Relaxed structures: SnZr on amorphous Al2O3

The learned potential PET-MAD made the oxide and the electrode by melting and quenching. DFT then relaxed the atoms toward forces of 0.1 eV/Å.

A periodic stack of oxide and electrode (Al58O87Sn24Zr24), relaxed in r2SCAN:
193
Lattice="10.5 0 0 0 10.5 0 0 0 27.7594" pbc="T T T"
O 8.859 2.168 0.042
O 4.358 9.978 0.084
O 0.773 6.324 0.312
Al 8.42 9.849 0.332
Al 1.586 2.747 0.365
O 6.495 6.422 0.385
O 8.961 8.057 0.37
Al 4.736 1.036 0.616
O 9.007 5.515 0.552
O 3.351 2.208 0.668
O 0.858 1.048 1.111
O 0.131 3.585 1.129
Al 5.174 5.525 1.099
Al 7.606 7.407 1.296
O 2.066 8.737 1.285
O 3.567 6.125 1.44
O 7.008 9.021 1.456
Al 10.472 5.302 1.664
Al 9.244 2.071 1.801
O 8.65 0.335 1.871
O 5.839 1.016 2.008
O 7.886 3.101 2.46
O 5.855 4.723 2.475
Al 6.982 10.211 2.716
Al 0.786 0.629 2.811
O 1.177 5.902 2.866
O 7.513 6.702 2.931
Al 2.058 9.011 2.925
Al 2.869 6.17 3.037
Al 6.499 2.199 3.133
Al 7.72 4.824 3.06
O 9.467 5.13 3.268
O 2.448 0.207 3.43
O 10.354 1.994 3.355
O 0.323 9.472 3.4
O 2.822 7.746 3.858
O 3.388 4.797 3.981
O 7.273 0.889 4.087
O 5.197 2.775 4.142
O 6.144 9.033 4.077
Al 5.206 4.569 4.154
Al 6.714 7.357 4.349
Al 0.192 5.784 4.353
O 7.103 4.44 4.708
O 5.321 6.313 4.717
Al 0.147 2.655 5.008
Al 0.055 9.077 5.108
Al 2.523 0.48 5.223
O 0.839 4.361 5.235
O 0.445 7.322 5.227
O 1.56 1.84 5.537
O 4.261 0.613 5.625
Al 2.633 4.483 5.604
Al 2.392 7.833 5.63
Al 5.315 9.664 5.588
Al 7.858 0.896 5.757
Al 4.947 2.271 5.84
O 9.048 2.373 5.751
O 1.692 9.474 5.777
O 7.635 7.341 5.871
O 9.176 9.863 5.871
Al 7.739 3.563 6.105
O 4.185 8.392 6.113
O 2.869 6.198 6.219
O 3.989 3.646 6.298
Al 4.594 6.681 6.284
O 6.631 2.202 6.404
O 6.769 10.059 6.528
Al 8.016 8.836 6.781
O 8.067 4.661 7.383
O 5.697 6.263 7.505
Al 7.524 6.348 7.604
O 8.17 7.948 8.248
Zr 5.396 5.695 9.491
Zr 8.056 4.23 9.616
Sn 3.398 0.909 9.793
Sn 0.3 5.756 9.814
Zr 1.678 3.226 10.104
Sn 9.727 1.687 10.281
Zr 8.208 7.217 10.315
Sn 2.756 8.848 10.741
Sn 4.998 3.306 10.96
Sn 5.451 7.986 11.238
Zr 3.091 5.885 11.531
Sn 9.01 9.89 11.95
Zr 5.457 0.464 12.139
Zr 0.463 7.689 12.073
Zr 1.354 0.659 12.314
Zr 10.149 4.083 12.384
Sn 7.511 2.591 12.479
Zr 6.744 5.5 12.478
Sn 2.392 3.424 12.933
Zr 6.999 8.552 13.654
Sn 9.087 6.429 13.851
Sn 2.421 8.842 13.943
Sn 4.577 6.721 14.046
Zr 5.11 3.666 14.12
Sn 9.922 1.422 14.4
Zr 1.558 5.909 14.37
Sn 3.658 1.129 14.451
Zr 9.987 9.037 14.935
Zr 6.738 0.9 14.996
Zr 8.432 3.768 15.024
Zr 1.369 3.211 15.764
Zr 6.756 6.223 15.961
Zr 4.623 9.151 16.031
Zr 1.561 0.207 16.445
Sn 3.816 4.84 16.373
Sn 7.587 8.969 16.661
Sn 9.747 5.613 16.838
Sn 1.895 7.861 16.813
Sn 6.409 3.334 16.982
Zr 9.107 1.041 17.235
Zr 3.78 1.949 17.295
Sn 6.315 0.604 18.249
Zr 1.778 5.379 18.239
Sn 4.818 6.731 18.311
Zr 9.955 8.225 18.312
Sn 0.616 2.736 18.737
Sn 3.664 9.713 18.813
Sn 0.898 0.04 19.584
O 2.085 6.029 20.138
O 9.798 7.384 20.322
O 8.11 4.24 20.435
O 5.035 4.175 20.769
Al 6.688 4.997 20.93
Al 3.736 5.547 20.85
O 6.911 6.708 20.973
Al 0.707 6.609 21.082
O 7.373 9.051 21.249
Al 9.522 3.763 21.252
Al 8.406 7.626 21.395
Al 5.821 7.997 21.79
O 0.135 5.067 21.854
O 4.273 7.005 21.858
O 6.8 1.758 22.123
Al 5.569 3.031 22.137
Al 6.948 10.486 22.154
O 5.265 9.712 22.325
O 2.844 4.995 22.379
O 1.377 7.533 22.412
O 9.294 2.948 22.738
O 6.339 4.538 22.774
O 9.065 7.316 23.039
Al 2.911 6.709 23.147
O 4.484 2.228 23.247
Al 1.288 4.686 23.162
O 8.211 0.088 23.373
O 6.461 7.469 23.395
Al 8.245 1.875 23.577
Al 4.202 10.042 23.634
Al 5.871 5.865 23.804
O 2.658 0.476 23.882
O 1.381 3.107 23.946
Al 0.147 7.349 23.937
Al 2.89 2.248 24.012
O 1.419 6.073 24.287
O 3.25 8.554 24.266
O 4.224 6.111 24.415
O 0.23 9.162 24.367
Al 7.961 7.363 24.531
Al 1.839 9.656 24.734
O 5.229 0.117 24.945
O 9.585 1.403 24.866
Al 9.217 10.122 24.925
O 7.026 2.209 24.96
Al 5.297 1.893 25.066
Al 0.159 2.722 25.245
O 7.011 5.909 25.187
O 7.851 8.976 25.271
O 3.741 2.719 25.468
O 9.581 6.998 25.478
Al 4.126 7.468 25.486
O 10.037 4.126 25.974
Al 6.326 9.599 25.976
O 5.512 8.119 26.137
O 1.137 1.964 26.55
O 1.93 9.854 26.476
Al 6.581 5.318 26.737
Al 7.32 2.058 26.815
O 3.02 7.358 26.828
O 9.707 10.133 26.819
O 7.423 3.873 27.025
O 7.166 0.218 27.071
O 5.47 2.088 27.056
Al 3.952 3.314 27.102
Al 0.682 0.392 27.217
Al 9.812 6.818 27.195
O 4.928 4.792 27.253
Al 9.162 3.908 27.426
O 2.417 4.248 27.451
Al 2.99 8.996 27.645
Al 2.431 5.972 27.734

A periodic stack of oxide and electrode (Al58O87Sn24Zr24), relaxed in r2SCAN:
193
Lattice="10.5 0 0 0 10.5 0 0 0 27.9329" pbc="T T T"
O 9.893 0.989 0.025
O 2.359 1.821 0.304
O 7.098 2.493 0.277
O 6.793 7.575 0.491
O 2.168 9.872 0.593
Al 2.138 7.984 0.707
Al 8.221 1.217 0.822
Al 0.29 9.985 0.902
O 4.047 8.071 0.982
O 5.074 3.674 1.073
Al 6.896 4.189 1.119
O 0.263 3.182 1.236
Al 1.376 4.673 1.278
O 2.211 6.372 1.506
O 0.53 8.319 1.649
Al 2.392 0.834 1.719
O 10.325 5.421 1.946
Al 7.133 7.289 2.241
O 6.586 5.631 2.273
O 0.812 0.488 2.424
O 8.6 0.694 2.411
O 7.928 3.666 2.446
Al 9.66 3.844 2.441
Al 4.099 3.376 2.508
O 2.586 4.268 2.688
Al 10.432 7.014 2.662
Al 4.409 8.301 2.69
O 3.619 1.629 2.818
O 8.717 7.411 3.045
O 6.125 8.542 3.036
Al 2.607 5.984 3.165
Al 9.948 1.022 3.444
O 4.057 6.833 3.631
O 3.567 9.546 3.638
O 10.021 2.785 3.831
Al 6.98 4.614 3.839
O 5.113 3.866 3.875
O 1.158 6.608 3.937
Al 4.129 0.665 4.209
O 8.921 5.195 4.482
O 5.876 0.518 4.555
Al 6.355 9.3 4.694
O 6.699 6.232 4.813
Al 8.406 6.907 4.832
O 9.884 0.212 5.021
O 7.414 3.286 5.064
Al 9.173 3.614 5.183
Al 5.038 6.684 5.197
O 7.831 8.677 5.31
Al 4.273 3.875 5.488
Al 3.313 9.069 5.523
O 5.015 8.441 5.577
Al 6.573 1.854 5.668
O 2.711 3.063 5.697
Al 1.009 6.727 5.747
O 9.894 7.504 5.723
O 3.353 0.338 5.806
Al 9.427 9.199 5.919
O 4.242 5.467 6.047
O 2.149 7.996 6.05
O 5.014 2.438 6.241
O 0.904 5.131 6.386
O 10.065 2.765 6.463
O 7.733 1.098 6.617
Al 9.442 1.099 6.639
Al 1.243 3.479 6.666
Al 3.393 1.776 6.933
O 9.765 10.046 7.42
O 1.815 2.162 7.774
Sn 4.957 1.979 9.376
Sn 8.733 9.887 9.425
Sn 5.879 9.564 9.652
Zr 1.998 1.969 9.839
Sn 3.156 4.957 9.86
Sn 2.351 9.532 10.246
Sn 9.659 2.002 10.299
Sn 6.298 4.878 10.267
Zr 7.816 7.424 10.655
Zr 4.539 7.362 11.137
Sn 0.705 6.825 11.294
Zr 6.999 1.874 11.427
Zr 9.018 4.614 11.677
Zr 10.12 9.929 11.945
Sn 4.264 0.324 12.047
Sn 1.264 3.742 12.079
Zr 4.316 3.4 12.217
Zr 7.008 9.364 12.858
Zr 6.618 5.844 13.144
Zr 3.036 5.752 13.283
Zr 2.106 8.586 13.259
Sn 9.146 7.329 13.376
Zr 9.415 2.27 13.503
Zr 1.795 1.21 13.583
Sn 6.482 3.036 14.171
Sn 4.771 7.881 14.256
Zr 0.341 5.122 14.616
Zr 4.881 0.429 14.941
Zr 10.268 9.561 14.982
Sn 3.078 3.383 15.24
Zr 7.815 0.822 15.457
Zr 5.282 5.328 15.714
Zr 7.321 8.254 15.703
Zr 8.309 4.492 15.909
Zr 0.206 1.968 16.211
Sn 2.398 10.072 16.156
Zr 2.434 6.908 16.254
Sn 9.869 7.06 16.884
Zr 5.452 2.595 17.267
Sn 0.594 4.402 17.729
Sn 4.798 7.614 17.798
Sn 6.164 10.319 17.8
Sn 9.386 10.037 17.852
Sn 3.467 4.627 18.148
Sn 8.473 2.445 18.265
Sn 6.544 4.984 18.567
Zr 7.632 7.866 18.844
Sn 9.428 5.657 19.601
O 4.559 1.809 20.774
O 7.665 8.532 20.862
O 2.084 9.849 20.884
Al 3.265 0.561 21.011
O 7.499 0.903 21.016
O 9.932 0.716 21.331
Al 8.881 2.159 21.299
O 10.016 3.509 21.347
O 4.716 4.455 21.326
O 2.236 2.017 21.463
Al 8.565 9.969 21.495
Al 5.859 0.94 21.594
O 4.703 10.037 21.634
Al 3.695 3.132 21.697
Al 0.691 10.107 21.816
Al 7.475 7.077 21.882
O 5.614 7.185 22.016
Al 1.04 3.19 22.07
O 10.011 8.835 22.149
O 2.272 4.429 22.341
O 7.302 5.285 22.345
Al 5.519 5.454 22.381
Al 4.705 8.583 22.588
O 8.355 2.56 23.09
O 6.051 1.461 23.245
O 8.172 10.12 23.253
Al 8.243 4.285 23.479
O 8.02 7.488 23.509
O 3.941 2.935 23.569
O 1.095 10.482 23.589
O 3.249 8.569 23.651
O 0.732 2.77 23.811
Al 3.232 4.525 23.805
Al 9.273 8.744 23.793
O 4.78 5.425 24.044
Al 7.706 1.137 24.074
O 5.618 8.964 24.076
O 9.631 4.947 24.378
Al 1.751 9.065 24.418
Al 0.453 1.259 24.643
Al 5.071 2.009 24.637
O 0.267 8.168 24.731
Al 6.957 8.117 24.779
Al 0.551 4.11 24.923
O 7.317 4.414 25.05
O 2.11 4.998 25.099
Al 4.191 9.446 25.087
O 9.316 0.872 25.187
O 4.023 0.724 25.264
O 6.605 1.155 25.557
Al 5.678 5.1 25.598
O 8.305 8.914 25.573
O 6.536 6.799 25.916
O 2.567 9.46 25.936
O 1.381 1.482 26.104
O 5.075 3.398 26.052
Al 8.791 4.676 26.113
O 10.185 3.576 26.417
Al 0.087 7.674 26.425
O 9.352 6.435 26.647
O 5.242 9.043 26.558
Al 9.011 10.276 26.584
Al 2.617 5.634 26.726
Al 2.859 0.651 26.797
O 4.352 6.082 26.815
Al 6.065 0.101 26.87
O 1.672 7.146 27.055
Al 7.735 6.723 27.229
O 10.206 9.143 27.31
Al 5.131 7.567 27.544
Al 0.733 2.486 27.564
Al 5.377 2.599 27.617
O 1.952 4.328 27.621
O 7.592 4.991 27.599
O 4.745 0.963 27.693
O 7.591 10.398 27.719

A periodic stack of oxide and electrode (Al58O87Sn24Zr24), relaxed in r2SCAN:
193
Lattice="10.5 0 0 0 10.5 0 0 0 28.3693" pbc="T T T"
O 9.087 8.467 0.15
O 0.767 0.036 0.283
O 6.761 0.225 0.529
O 8.939 1.97 0.62
O 6.524 7.593 0.562
Al 7.337 6.076 0.828
Al 7.415 9.062 0.814
Al 10.206 7.292 0.94
Al 10.441 1.239 1.127
Al 3.064 1.626 1.572
Al 4.364 6.154 1.596
O 5.979 5.271 1.744
Al 2.739 8.84 1.718
O 8.864 6.431 1.82
Al 7.837 1.059 1.923
O 1.23 7.711 1.922
O 1.323 1.961 2.08
O 3.89 2.982 2.162
O 4.097 7.815 2.402
O 3.119 10.488 2.397
O 3.037 5.416 2.548
O 7.689 9.695 2.494
O 6.894 2.346 2.584
O 9.604 0.852 2.693
Al 6.357 3.93 2.979
Al 1.781 6.472 3.197
Al 9.018 5.995 3.528
Al 0.464 1.431 3.603
Al 3.406 3.856 3.56
O 0.282 5.569 3.572
O 7.824 4.664 3.87
O 5.032 4.409 4.132
Al 7.697 9.027 4.106
Al 3.191 0.395 4.163
Al 4.408 7.97 4.232
O 8.902 7.646 4.253
O 2.488 7.528 4.433
O 6.275 8.011 4.405
O 1.415 0.215 4.55
O 3.551 2.082 4.551
O 0.103 2.703 4.711
O 2.273 4.495 4.85
O 4.211 9.66 4.849
Al 0.472 4.445 5.024
O 7.832 10.299 5.456
O 6.342 2.713 5.652
Al 7.886 4.276 5.679
Al 5.054 5.113 5.736
O 9.457 5.436 5.684
O 4.591 6.808 5.69
Al 9.421 7.27 5.928
Al 4.612 2.357 5.966
Al 6.324 7.355 6.132
O 0.369 8.262 6.108
Al 7.465 1.463 6.163
Al 2.097 7.571 6.182
Al 1.047 9.947 6.15
O 6.689 5.492 6.264
O 8.699 2.756 6.404
Al 10.434 2.337 6.543
O 4.112 3.951 6.722
Al 2.422 4.524 6.707
O 7.99 7.833 6.739
Al 4.295 9.807 6.741
O 0.859 3.769 6.829
O 2.578 9.207 6.756
O 4.306 1.001 6.928
O 5.772 8.846 7.037
O 0.464 0.77 7.105
O 2.146 6.149 7.066
Al 7.475 9.51 7.27
O 7.034 0.728 7.68
Zr 1.388 0.044 9.514
Sn 9.027 9.809 9.622
Zr 6.642 0.962 9.726
Sn 1.645 7.503 9.845
Sn 4.175 9.901 9.957
Zr 4.788 3.329 10.284
Sn 1.646 2.911 10.404
Sn 7.897 3.369 10.397
Sn 4.777 7.189 10.579
Sn 8.412 7.196 10.695
Zr 10.303 5.189 11.278
Zr 9.815 1.465 11.601
Zr 2.821 5.395 11.583
Zr 6.522 5.343 11.919
Zr 6.597 9.227 11.905
Zr 0.037 8.72 12.03
Zr 3.449 1.216 12.122
Zr 2.893 8.664 12.556
Zr 6.682 1.873 13.153
Sn 4.41 3.791 13.323
Sn 8.918 3.878 13.356
Zr 1.412 3.469 13.661
Sn 1.11 6.543 13.836
Sn 8.73 10.159 13.758
Zr 5.18 7.015 13.936
Sn 1.261 0.398 14.018
Zr 8.312 7.014 13.965
Sn 4.918 10.125 14.084
Zr 6.731 4.256 15.121
Zr 9.541 2.004 15.497
Zr 3.808 1.921 15.669
Zr 9.889 5.195 15.939
Zr 7.022 9.34 15.982
Sn 4.093 5.245 16.069
Sn 6.729 1.565 16.329
Sn 9.685 8.197 16.621
Sn 4.228 8.428 16.577
Sn 1.569 3.498 16.779
Zr 6.9 6.484 16.854
Sn 1.437 0.447 17.058
Zr 1.777 6.714 17.067
Sn 8.294 3.568 17.883
Sn 5.109 3.384 18.088
Zr 9.246 0.405 18.213
Sn 9.71 6.131 18.933
Sn 7.477 8.456 18.934
Sn 4.104 6.248 18.979
Zr 6.806 5.411 19.782
O 9.395 0.936 20.249
Al 8.793 9.8 21.059
Al 8.493 2.083 21.305
O 7.209 3.361 21.543
O 10.492 9.214 21.54
O 7.115 5.951 21.749
O 3.423 6.739 21.732
O 5.085 1.25 21.819
O 4.134 3.776 21.831
O 2.953 9.869 21.829
O 7.726 0.531 21.942
O 1.642 1.554 21.931
O 5.565 8.786 21.995
Al 5.591 2.959 22.211
O 9.611 3.193 22.182
Al 1.236 10.258 22.178
Al 3.381 1.103 22.265
Al 3.792 8.331 22.293
O 8.344 8.434 22.348
Al 6.818 7.552 22.428
Al 6.142 10.441 22.446
Al 8.345 4.713 22.541
Al 3.329 5.171 22.487
Al 9.977 7.749 22.526
Al 0.805 2.967 22.723
O 9.707 5.972 22.652
O 1.608 4.601 22.853
Al 0.564 5.723 23.808
O 0.782 7.493 23.775
O 1.129 10.114 23.905
O 3.419 1.258 24.028
O 5.74 2.875 23.979
O 3.51 8.157 24.026
O 4.081 5.387 24.109
O 6.384 7.304 24.12
O 7.856 4.797 24.202
O 5.91 10.492 24.159
O 0.837 2.435 24.393
Al 1.881 0.902 24.935
Al 4.994 1.47 24.918
Al 4.677 6.986 24.858
Al 1.832 8.556 24.894
Al 5.098 4.209 25.027
Al 7.3 6.112 25.156
O 0.411 5.099 25.439
Al 6.153 9.589 25.712
O 4.306 2.926 25.94
O 5.767 5.599 25.888
O 2.495 9.954 25.921
Al 0.747 3.323 25.975
O 8.71 6.726 26.109
O 2.587 7.123 26.198
O 5.067 8.227 26.216
O 7.767 9.333 26.209
O 5.39 0.534 26.423
O 0.344 8.758 26.377
O 1.689 1.808 26.526
Al 9.131 8.425 26.676
O 9.71 3.509 26.858
Al 9.639 5.356 26.869
Al 3.106 2.663 27.145
O 2.122 4.141 27.174
Al 3.795 7.86 27.331
Al 1.506 9.743 27.346
Al 2.067 5.874 27.384
O 6.657 2.729 27.616
Al 5.728 1.332 27.939
Al 8.271 3.188 27.882
O 0.372 6.2 28.015
O 8.209 5.001 28.09
O 2.873 8.968 28.344
O 3.881 1.617 28.354
O 3.6 6.372 28.363

A periodic stack of oxide and electrode (Al58O87Sn24Zr24), relaxed in r2SCAN:
193
Lattice="10.5 0 0 0 10.5 0 0 0 27.4838" pbc="T T T"
O 8.006 2.899 0.067
O 8.954 5.503 0.062
O 8.254 0.161 0.169
Al 4.939 4.88 0.428
O 5.349 3.092 0.648
Al 7.725 6.741 0.622
O 5.948 6.267 0.687
O 3.223 5.035 0.912
O 4.653 0.424 1.038
O 3.835 8.227 1.036
Al 2.165 7.31 1.143
O 0.706 6.096 1.237
Al 2.988 9.875 1.202
Al 0.864 1.814 1.281
Al 6.962 2.965 1.515
O 7.104 8.275 1.56
Al 8.602 0.411 1.84
O 1.68 3.236 1.796
O 1.497 8.873 1.807
O 2.244 0.85 1.924
Al 5.395 7.778 1.868
O 7.082 1.289 2.325
O 9.941 1.53 2.304
O 8.453 6.415 2.322
Al 2.193 4.845 2.447
O 9.306 9.499 2.523
Al 5.481 0.51 2.595
O 6.791 4.221 2.663
Al 10.15 6.029 2.677
O 2.628 6.574 2.769
Al 8.309 8.133 2.902
Al 2.848 2.231 3.03
O 5.372 9.327 3.06
O 5.281 6.743 3.389
Al 0.644 8.938 3.435
O 3.379 3.915 3.471
O 4.449 1.502 3.63
O 0.644 4.913 3.605
Al 6.535 5.473 3.844
O 10.046 7.489 3.776
Al 10.446 1.392 3.994
Al 3.433 7.135 4.243
O 1.609 1.895 4.268
O 2.169 8.539 4.437
O 7.594 8.174 4.564
O 0.077 10.229 4.597
Al 5.947 8.913 4.699
O 9.124 2.089 4.924
Al 3.95 4.341 5.094
O 7.925 5.59 5.122
O 6.228 0.127 5.239
O 5.606 4.835 5.267
Al 1.089 5.017 5.326
O 2.813 5.705 5.326
Al 4.849 1.489 5.438
Al 9.023 7.099 5.363
O 4.455 8.259 5.434
Al 7.609 1.222 5.679
Al 3.01 9.253 5.829
O 6.443 2.506 5.859
O 3.377 0.455 6.003
Al 2.107 1.932 6.01
O 3.682 2.849 5.974
O 0.029 6.215 6.013
O 0.925 3.488 6.2
Al 7.088 4.209 6.195
Al 10.098 10.209 6.358
O 9.773 8.469 6.455
Al 9.915 2.494 6.567
O 0.671 1.119 6.788
O 8.703 0.64 6.876
O 8.643 3.65 7.123
Al 0.59 7.47 7.143
O 2.041 8.593 7.18
Zr 8.601 4.362 9.113
Sn 1.032 5.725 9.102
Sn 8.005 7.254 9.147
Sn 5.699 4.343 9.152
Zr 2.365 8.418 9.282
Sn 6.377 1.322 9.448
Sn 10.052 9.278 9.755
Sn 3.349 2.414 9.869
Sn 5.194 7.9 10.299
Sn 9.14 1.805 10.473
Zr 3.503 5.498 10.861
Zr 0.806 3.734 11.214
Zr 4.321 10.496 11.314
Zr 7.571 9.544 11.432
Zr 6.876 5.731 11.533
Zr 10.378 6.808 11.545
Zr 1.001 0.372 11.779
Zr 6.259 2.676 12.206
Sn 2.383 8.248 12.332
Sn 3.128 2.551 12.754
Zr 9.133 4.147 12.934
Sn 8.818 1.003 13.344
Sn 8.278 7.37 13.373
Sn 4.809 4.995 13.495
Zr 1.962 5.524 13.622
Zr 5.058 7.879 13.603
Sn 5.868 0.165 14.006
Zr 2.799 0.017 14.382
Zr 0.773 2.347 14.425
Zr 0.009 9.181 14.353
Zr 7.204 5.153 14.96
Zr 4.649 2.685 15.345
Zr 10.136 6.215 15.466
Sn 2.462 7.872 15.67
Zr 7.304 8.389 15.783
Zr 7.741 1.386 16.089
Sn 2.059 4.352 16.334
Zr 4.739 6.131 16.401
Zr 4.772 9.759 16.613
Sn 10.489 0.557 16.832
Sn 9.428 3.734 16.752
Sn 2.645 1.373 17.19
Sn 6.439 3.722 17.469
Sn 10.008 8.352 17.469
Zr 8.157 6.174 18.155
Sn 7.551 9.958 18.439
Sn 5.715 7.8 18.545
Sn 3.662 3.795 18.568
O 9.335 5.829 19.875
O 0.229 0.428 20.383
Al 10.317 7.12 20.721
O 1.345 8.092 20.828
O 3.106 0.066 20.852
Al 1.461 9.893 20.922
O 7.978 1.607 20.992
Al 9.137 4.528 21.06
Al 9.668 1.454 21.218
O 10.308 3.204 21.187
O 7.43 4.259 21.302
O 5.068 2.694 21.406
Al 3.67 1.556 21.51
O 0.938 5.748 21.509
O 9.151 8.033 21.577
Al 6.816 2.64 21.687
O 6.372 7.089 21.777
O 2.686 3.032 21.862
Al 1.234 3.997 21.934
Al 2.203 6.986 22.093
O 3.491 5.642 22.263
O 3.671 8.073 22.305
Al 4.221 4.01 22.417
Al 7.653 8.246 22.407
O 9.109 5.394 22.63
Al 7.317 5.693 22.578
O 1.573 10.027 22.742
Al 4.867 6.787 22.751
Al 3.328 9.681 22.921
O 7.14 9.768 22.945
O 9.623 0.929 22.994
O 5.756 4.951 23.035
O 4.164 0.743 23.084
O 6.762 2 23.438
Al 7.935 0.633 23.563
O 0.861 4.277 23.632
Al 10.454 5.864 23.71
O 1.243 7.18 23.749
O 7.663 7.116 23.835
Al 0.527 0.338 23.861
Al 5.128 1.765 24.149
O 4.388 3.349 24.116
O 5.069 6.715 24.583
O 1.217 1.749 24.749
O 3.277 9.079 24.661
Al 5.253 4.88 24.839
Al 0.474 3.362 25.066
Al 1.686 8.267 25.179
O 8.222 0.376 25.312
O 9.822 5.651 25.319
Al 6.692 7.186 25.303
O 0.755 9.82 25.302
O 9.287 3.012 25.462
O 6.88 5.137 25.628
O 4.978 0.996 25.759
O 5.939 8.988 25.918
Al 4.355 9.744 25.884
Al 1.607 0.781 26.231
Al 8.445 4.468 26.19
O 4.248 4.637 26.281
Al 7.586 9.546 26.437
O 1.121 4.323 26.457
Al 8.87 1.59 26.596
O 7.925 7.773 26.569
O 1.498 7.271 26.683
O 2.835 2.241 26.935
Al 0.197 5.904 26.915
O 2.857 10.15 26.9
Al 2.722 4.013 27.008
O 0.199 1.359 27.206
Al 4.483 1.725 27.332

A periodic stack of oxide and electrode (Al58O87Sn24Zr24), relaxed in r2SCAN:
193
Lattice="10.5 0 0 0 10.5 0 0 0 25.9785" pbc="T T T"
O 9.951 10.275 0.01
O 7.477 8.658 0.077
Al 9.8 3.477 0.427
O 1.748 6.171 0.515
O 6.66 6.151 0.659
Al 0.111 6.543 0.798
O 1.083 3.354 1.048
O 8.929 2.01 1.104
O 6.352 3.486 1.217
O 3.832 4.589 1.202
O 4.291 1.675 1.278
Al 7.146 1.877 1.449
O 9.719 5.101 1.353
O 2.201 9.687 1.469
O 5.36 8.488 1.553
Al 4.766 10.395 1.57
O 6.509 0.212 1.653
Al 9.794 0.518 1.652
Al 7.261 9.128 1.795
Al 2.649 5.692 1.926
Al 4.733 3.253 1.978
O 0.12 7.799 2.071
O 0.702 1.19 2.401
Al 6.829 6.082 2.432
O 8.87 9.739 2.484
Al 1.641 8.483 2.614
O 2.939 7.319 2.683
O 7.638 7.626 2.735
Al 1.218 3.025 2.794
Al 2.276 0.468 2.952
Al 4.634 7.709 3.043
Al 9.419 4.88 3.098
O 7.693 4.752 3.164
O 5.248 6.056 3.156
O 3.996 10.302 3.211
O 7.341 2.019 3.251
O 1.918 4.836 3.301
Al 9.276 8.04 3.325
O 2.613 2.174 3.488
O 10.172 3.406 3.618
O 5.173 3.483 3.648
O 9.67 6.34 3.915
O 1.43 9.654 3.956
Al 6.95 3.521 4.245
O 5.285 8.431 4.475
Al 7.734 1.091 4.733
Al 4.714 4.89 4.671
O 9.505 0.712 4.921
Al 4.742 10.189 4.945
O 9.744 8.47 5.022
Al 9.913 2.467 5.15
Al 2.193 5.378 5.099
O 6.313 0.337 5.225
O 3.714 6.354 5.185
Al 2.669 2.411 5.27
Al 0.181 9.921 5.279
O 8.174 2.779 5.428
O 3.298 4.016 5.484
O 6.263 4.716 5.499
Al 9.886 6.74 5.647
O 3.47 0.928 5.72
O 1.008 2.482 5.752
O 0.951 6.122 5.947
Al 4.66 7.621 5.944
O 3.923 9.124 6.348
O 8.521 6.261 6.526
Al 6.999 5.613 6.825
O 1.041 10.064 6.811
Al 2.793 10.297 6.932
O 5.684 6.841 7.154
Sn 8.157 9.866 8.363
Sn 1.117 2.717 9.146
Sn 4.179 3.591 9.12
Zr 0.736 10.155 9.103
Sn 7.107 4.176 9.195
Zr 5.127 6.465 9.171
Sn 3.475 0.564 9.399
Sn 2.557 7.859 9.413
Sn 8.929 1.974 9.591
Sn 10.03 7.503 9.658
Sn 6.269 8.925 10.381
Zr 1.969 5.029 10.562
Zr 5.894 1.424 10.71
Sn 9.09 5.25 11.229
Zr 8.917 10.056 11.426
Zr 5.685 4.417 11.872
Sn 3.909 6.768 11.938
Sn 3.342 2.525 12.076
Zr 3.83 9.852 12.119
Zr 0.289 3.084 12.28
Zr 0.917 7.381 12.331
Sn 1.058 0.074 12.354
Zr 6.902 7.104 12.627
Sn 7.85 2.265 12.669
Zr 6.745 10.01 13.274
Zr 2.549 4.717 13.825
Zr 8.494 4.894 14.109
Sn 9.16 8.244 14.126
Zr 5.314 2.188 14.282
Zr 9.625 0.841 14.541
Zr 2.311 1.577 14.744
Zr 3.945 7.239 14.726
Sn 5.666 4.959 14.88
Zr 1.462 8.925 14.854
Sn 4.393 9.979 15.016
Sn 0.295 3.605 15.212
Zr 6.763 7.997 15.826
Sn 7.301 0.503 16.399
Sn 1.498 6.498 16.536
Zr 3.251 3.999 16.841
Sn 8.588 5.794 16.95
Sn 0.821 0.409 17.123
Zr 9.646 8.505 17.186
Sn 4.394 1.276 17.335
Sn 4.977 6.317 17.4
Zr 9.245 2.533 17.466
Zr 3.078 9.032 17.49
Zr 6.479 3.481 17.644
O 2.401 3.91 18.903
O 7.984 2.007 19.219
Al 2.657 5.704 19.182
O 9.912 3.497 19.385
Al 8.689 4.83 19.389
O 3.62 8.603 19.478
O 9.413 8.238 19.565
O 6.923 4.588 19.707
O 6.673 9.819 19.669
O 6.213 7.427 20.001
Al 7.727 8.401 20.024
O 1.653 6.932 20.136
Al 5.213 8.941 20.095
Al 7.012 0.951 20.203
Al 1.812 2.914 20.214
Al 5.71 5.743 20.296
O 0.619 1.529 20.352
Al 9.415 2.064 20.474
O 3.921 5.612 20.502
Al 10.477 7.253 20.61
O 9.585 5.712 20.698
O 5.674 1.572 21.017
Al 2.877 8.084 21.06
O 8.549 0.581 21.174
O 2.836 1.749 21.219
Al 1.529 0.584 21.513
O 1.659 4.279 21.459
O 1.673 9.318 21.495
O 4.558 9.159 21.72
Al 10.444 4.559 21.76
O 7.709 8.46 21.825
O 9.578 3.059 21.941
Al 4.372 2.007 22.011
O 6.076 5.859 22.096
Al 3.14 5.149 22.194
O 4.402 3.757 22.372
O 0.063 7.46 22.438
O 3.041 7.024 22.481
Al 8.315 10.015 22.544
Al 6.734 7.336 22.866
Al 5.947 4.352 23.011
O 0.738 0.383 23.073
O 7.208 3.167 23.124
Al 0.752 9.029 23.084
O 6.802 0.041 23.23
Al 5.185 9.831 23.242
O 10.01 4.964 23.408
O 4.418 0.977 23.504
Al 9.079 3.331 23.684
Al 9.557 6.602 23.723
O 9.448 9.296 23.698
O 7.866 6.641 23.92
O 8.846 1.44 23.982
Al 7.114 1.6 23.975
O 2.781 5.249 24.032
O 5.684 8.266 24.007
Al 2.916 7.039 24.287
O 1.981 8.641 24.46
Al 10.451 0.937 24.6
O 5.593 4.63 24.706
O 0.16 2.806 24.822
O 3.445 2.994 25.143
O 8.438 3.967 25.322
O 9.978 7.314 25.335
O 1.688 0.914 25.379
Al 4.502 1.518 25.351
Al 3.924 4.824 25.356
Al 9.062 8.856 25.379
O 6.275 1.684 25.459
O 4.209 6.792 25.487
Al 1.799 2.654 25.58
Al 2.438 9.88 25.725
O 4.186 10.211 25.75
Al 5.83 7.623 25.81
Al 6.889 4.564 25.891
